Relaxed surfaces of Ir7As5Te2Se9 (P1)

Miller indices refer to the conventional cell with roughly a = 8.5 Å, b = 8.5 Å, c = 8.5 Å, alpha = 59.9°, beta = 59.9°, gamma = 59.9°. A slab's termination, or an adsorbate's site, needn't be the most stable one. Unless it was free, the lattice is the bulk crystal's, which may come from another functional.

A (111) slab (10 As, 14 Ir, 18 Se and 4 Te atoms), relaxed in r2SCAN+rVV10 with the first 16 atoms held:
46
Lattice="8.4717 0 0 4.2252 7.3672 0 0 0 27.5084" pbc="T T F"
Se 3.142 0.64 11.55
Se 6.348 2.461 11.556
Se 3.168 4.361 11.577
As 8.459 4.952 12.374
Ir 8.486 2.506 12.824
Ir 6.304 6.156 12.828
Ir 10.547 6.182 12.879
Se 8.445 0.046 13.346
Se 5.32 0.677 14.166
Se 2.1 2.589 14.217
Se 5.198 4.354 14.162
Te 7.309 3.195 15.028
As 10.542 4.877 15.045
Te 7.473 6.863 15.036
Se 8.431 0.043 15.923
Ir 4.208 4.992 16.371
Se 1.536 2.489 7.338
Se 6.315 5.114 7.258
Se 9.385 6.787 7.257
Te 7.503 1.874 7.844
Te 11.576 5.582 7.86
As 6.284 7.308 8.336
Se 4.295 2.484 8.755
Ir 4.246 0.053 9.434
Ir 2.146 3.625 9.443
Ir 6.383 3.792 9.407
Ir 8.429 0.008 9.493
Se 8.506 4.933 9.917
As 5.162 5.492 10.745
As 6.338 0.133 10.766
As 1.135 1.799 10.757
Ir 6.333 1.229 16.43
Ir 2.03 1.317 16.435
Ir 8.49 4.977 16.456
Se 4.191 2.523 16.917
As 9.415 3.096 17.727
As 6.33 5.083 17.71
As 9.608 6.741 17.729
Se 2.087 0.041 18.609
Se 7.397 1.918 18.61
Se 11.628 5.583 18.583
As 4.207 2.521 19.419
Ir 4.191 0.047 19.642
Ir 6.351 3.74 19.646
Ir 10.563 3.785 19.654
Se 8.442 4.983 20.372

A (111) slab (10 As, 14 Ir, 18 Se and 4 Te atoms), relaxed in r2SCAN+rVV10 with the first 20 atoms held:
46
Lattice="8.4717 0 0 4.2252 7.3672 0 0 0 28.3274" pbc="T T F"
Se 3.142 0.64 11.55
Se 6.348 2.461 11.556
Se 3.168 4.361 11.577
As 8.459 4.952 12.374
Ir 8.486 2.506 12.824
Ir 6.304 6.156 12.828
Ir 10.547 6.182 12.879
Se 8.445 0.046 13.346
Se 5.32 0.677 14.166
Se 2.1 2.589 14.217
Se 5.198 4.354 14.162
Te 7.309 3.195 15.028
As 10.542 4.877 15.045
Te 7.473 6.863 15.036
Se 8.431 0.043 15.923
Ir 6.322 1.228 16.41
Ir 2.032 1.328 16.411
Ir 4.208 4.992 16.371
Ir 8.483 4.977 16.448
Se 4.19 2.529 16.904
Se 6.39 5.016 7.243
Se 5.466 0.021 7.34
Te 7.426 1.846 7.84
Te 11.578 5.597 7.837
As 6.352 7.098 8.325
Se 4.155 2.546 8.808
Ir 0.053 0.049 9.418
Ir 4.234 0.085 9.429
Ir 6.317 3.713 9.416
Ir 10.6 3.757 9.5
Se 8.473 4.952 9.907
As 1.164 1.841 10.744
As 5.186 5.499 10.737
As 6.373 0.15 10.768
As 6.34 5.05 17.748
As 9.595 6.728 17.711
As 9.432 3.129 17.796
Se 11.625 5.637 18.54
Se 2.112 0.035 18.58
Se 7.409 1.991 18.622
As 4.194 2.455 19.383
Ir 4.192 0.001 19.656
Ir 2.248 3.841 19.735
Ir 6.188 3.777 19.741
Se 8.483 5.057 20.471
Se 4.374 4.369 21.306

A (100) slab (10 As, 14 Ir, 18 Se and 4 Te atoms), relaxed in r2SCAN+rVV10 with the first 20 atoms held:
46
Lattice="8.5034 0 0 -4.2185 7.4182 0 0 0 28.2055" pbc="T T F"
As 3.125 1.797 11.484
Se 0.032 3.771 11.497
Se 3.203 5.524 11.518
Se 6.367 1.204 12.453
Ir 2.157 3.679 12.849
Ir 6.344 3.7 12.791
Ir 0.035 7.387 12.819
Se -2.089 6.171 13.285
Se 1.11 1.772 14.088
Se 4.264 3.649 14.118
As 1.176 5.61 14.178
Se 4.26 1.221 14.982
Te -0.948 3.003 14.982
Se 3.181 6.747 14.996
As -2.072 6.144 15.734
Ir 2.118 1.127 16.282
Ir 6.37 1.145 16.347
Ir 4.343 4.914 16.257
Ir 0.009 4.972 16.312
Te 2.147 3.662 16.842
Se 1.245 6.895 7.179
As 5.07 3.707 7.402
Te 3.228 0.561 7.812
Se 4.364 6.055 7.931
Se -1.119 4.253 8.09
As 2.112 3.694 9.069
Ir 2.127 6.01 9.313
Ir 0.06 2.544 9.446
Ir 4.174 2.562 9.36
Ir -2.067 6.183 9.417
Te 6.363 1.205 9.815
Se 1.138 0.635 10.674
As 5.215 4.407 10.698
As 0.014 6.157 10.661
As -0.022 1.058 17.597
Se 5.372 3.057 17.637
As 0.986 6.834 17.652
As -1.115 4.227 18.339
Se 4.319 6.149 18.448
Se 3.148 0.543 18.46
Se 1.954 3.673 19.436
Ir -0.173 2.42 19.523
Ir -1.932 6.043 19.577
Ir 2.079 6.134 19.646
Se 6.852 0.924 20.544
Se -0.005 6.011 20.952

A (101) slab (10 As, 14 Ir, 18 Se and 4 Te atoms), relaxed in r2SCAN+rVV10 with the first 23 atoms held:
46
Lattice="8.4928 0 0 -0.0048 8.5338 0 0 0 24.8851" pbc="T T F"
As 0.991 0.018 10.245
Se 4.241 1.066 10.214
Se 5.297 4.296 10.241
As 0.015 5.306 10.258
Ir 6.388 2.129 10.885
Ir 2.155 2.133 10.962
Ir 2.121 6.406 10.954
Ir 6.4 6.384 11.019
Se 0.01 3.262 11.65
As 3.297 4.297 11.647
Se 7.515 0.003 11.673
Se 4.246 7.492 11.695
Se 2.094 0.993 13.19
Se 1.086 6.398 13.219
Te 5.403 2.125 13.285
As 6.349 5.452 13.307
Ir 4.269 4.32 13.966
Ir 8.435 4.284 13.98
Ir 4.203 8.468 14.004
As 3.084 6.367 14.635
Te 2.14 3.08 14.67
Se 6.338 7.421 14.736
Se 7.458 2.102 14.775
Se 5.545 1.888 7.043
Te 1.127 6.375 7.101
Se 6.378 5.091 7.171
As 2.103 1.169 7.34
Ir 0.098 0.066 8.05
Ir 4.175 0.165 8.085
Ir 8.462 4.261 8.139
Te 6.384 7.311 8.502
As 7.378 2.106 8.605
Se 2.128 3.218 8.689
Se 3.189 6.471 8.682
As 4.221 0.951 16.343
As 5.236 4.217 16.303
Se 8.453 5.267 16.295
Ir 6.398 2.068 16.883
Ir 2.151 6.287 16.86
Ir 6.323 6.371 16.872
Ir 2.083 2.091 16.954
Se 1.101 8.466 17.109
Se 8.432 3.155 17.707
Se 3.176 4.185 17.656
Se 4.22 7.343 17.654
As 7.225 8.474 17.668

A (110) slab (10 As, 14 Ir, 18 Se and 4 Te atoms), relaxed in r2SCAN+rVV10 with the first 23 atoms held:
46
Lattice="8.4717 0 0 0.017 8.5668 0 0 0 24.8863" pbc="T T F"
As 0.021 3.27 10.209
Se 3.202 4.262 10.186
Se 4.236 7.52 10.174
Te 7.524 8.56 10.238
Ir 2.109 2.148 10.924
Ir 6.338 2.206 10.932
Ir 2.127 6.439 10.862
Ir 6.308 6.38 10.944
As 5.189 4.273 11.619
Se 8.467 5.286 11.64
Se 1.107 0.024 11.705
Se 4.233 1.057 11.662
Se 7.402 2.183 13.181
As 2.142 3.116 13.241
Se 6.376 7.447 13.238
Te 3.113 6.435 13.266
Ir 4.287 4.248 13.905
Ir 4.273 0.067 13.973
Ir 0.013 4.302 13.961
As 5.414 2.171 14.584
As 6.346 5.452 14.631
Se 2.135 1.129 14.667
Se 1.003 6.475 14.712
Se 2.436 7.395 6.866
Te 7.503 2.165 7.027
Se 2.095 3.251 7.15
As 6.389 7.583 7.424
Ir 0.145 8.486 7.929
Ir 4.252 0.014 8.03
Ir 0.069 4.296 8.092
As 2.152 1.307 8.575
Se 5.347 2.156 8.578
Se 6.37 5.388 8.592
As 1.15 6.382 8.628
Se 0.011 3.278 16.256
Te 3.271 4.333 16.337
As 4.259 7.612 16.279
Se 7.407 0.036 16.564
Ir 6.322 2.216 16.814
Ir 6.391 6.442 16.813
Ir 2.11 2.097 16.854
Ir 2.05 6.555 16.859
As 1.127 0.065 17.639
Se 4.256 1.131 17.623
Se 5.469 4.356 17.685
Se 0.031 5.439 17.67

A (011) slab (10 As, 14 Ir, 18 Se and 4 Te atoms), relaxed in r2SCAN+rVV10 with the first 23 atoms held:
46
Lattice="8.5034 0 0 0.0122 8.5401 0 0 0 24.7981" pbc="T T F"
Se 5.395 4.349 10.079
As 0.964 0.089 10.223
Se 0.041 3.302 10.155
Se 4.317 7.62 10.186
Ir 6.403 2.192 10.839
Ir 2.152 2.151 10.891
Ir 2.125 6.529 10.885
Ir 6.442 6.469 10.902
Se 7.476 0.088 11.62
As 4.284 1.096 11.616
Te 3.337 4.344 11.6
Se 0.046 5.422 11.619
Se 1.183 2.234 13.205
Te 6.432 3.221 13.223
As 5.461 6.521 13.245
Se 2.196 7.573 13.178
Ir 4.307 0.122 13.892
Ir 0.124 4.427 13.897
Ir 4.294 4.416 13.976
As 3.179 2.274 14.594
As 2.213 5.571 14.588
Se 7.466 6.522 14.646
Se 6.421 1.141 14.679
Se 5.635 6.822 6.978
Te 2.121 7.461 6.998
Se 6.437 3.285 7.204
As 1.015 2.213 7.304
Ir 4.323 0.029 8.021
Ir 0.034 0.103 8.037
Ir 0.009 4.3 8.086
As 6.424 1.247 8.55
As 7.409 6.503 8.539
Se 3.145 2.134 8.585
Se 2.144 5.406 8.601
Se 0.063 3.416 16.241
As 5.299 4.427 16.237
Se 1.112 0.136 16.33
Se 4.312 7.653 16.269
Ir 2.248 2.285 16.791
Ir 6.358 2.284 16.806
Ir 2.145 6.502 16.777
Ir 6.483 6.492 16.812
Se 4.288 1.291 17.603
Se 3.202 4.446 17.568
As 0.039 5.52 17.583
Te 7.524 0.175 17.858

A (001) slab (10 As, 14 Ir, 18 Se and 4 Te atoms), relaxed in r2SCAN+rVV10 with the first 20 atoms held:
46
Lattice="8.4717 0 0 -4.2295 7.4119 0 0 0 28.2612" pbc="T T F"
As 2.083 1.174 11.438
Ir 6.317 3.688 11.919
Ir 2.088 3.648 11.96
Ir 4.266 7.294 11.993
Ir -0.009 7.371 11.982
As 2.121 6.095 12.525
Se -1.091 5.502 13.249
Te -0.986 1.834 13.312
Se 4.211 3.611 13.277
Se 4.197 1.176 14.12
Se 1.086 3.044 14.142
As -3.079 6.635 14.076
Se 2.114 6.095 14.971
Ir 2.088 1.104 15.399
Ir 4.252 4.911 15.43
Ir 6.27 1.136 15.494
Se 6.338 3.623 15.965
Se -0.043 1.064 16.789
Te 3.075 3.055 16.804
Se -1.066 6.697 16.773
Se 4.176 6.171 7.288
Se -1.523 4.026 7.625
Ir -2.221 6.137 8.615
Ir 2.204 6.079 8.631
Ir -0.072 2.544 8.678
Se 1.999 1.176 8.97
Te 7.319 0.633 9.825
Se 3.137 4.234 9.817
Se -0.015 6.097 9.832
As 5.184 5.431 10.63
Se 5.197 1.843 10.65
As -0.028 3.779 10.689
As 5.169 0.429 17.61
As 4.229 6.093 17.634
Se 0.972 4.264 17.659
As 6.285 3.587 18.464
Ir -0.047 2.309 18.825
Ir 2.137 6.058 18.891
Ir 4.166 2.259 18.979
Ir -2.157 6.173 18.972
As 2.046 1.108 19.253
Se 7.322 0.583 20.205
Se 0.076 6.174 20.379
Te 3.217 4.258 20.512
As 5.007 1.123 20.929
Se -2.997 5.303 21.082
